Relaxed crystal structures

GeSiO4 (Cmmm), relaxed in r2SCAN+rVV10:
{"group": "Cmmm", "cell": {"a": 6.094, "b": 6.031, "c": 2.769}, "sites": [["Ge", "2a", 0, 0, 0], ["Si", "2c", 0.5, 0, 0.5], ["O", "4g", 0.3135, 0, 0], ["O", "4j", 0, 0.2033, 0.5]]}

Ge3SiO8 (Cmmm), relaxed in r2SCAN+rVV10:
{"group": "Cmmm", "cell": {"a": 6.148, "b": 6.127, "c": 5.642}, "sites": [["Si", "2a", 0, 0, 0], ["Ge", "2d", 0, 0, 0.5], ["Ge", "4l", 0, 0.5, 0.2458], ["O", "4i", 0, 0.2969, 0], ["O", "4j", 0, 0.3059, 0.5], ["O", "8o", 0.1901, 0, 0.2386]]}
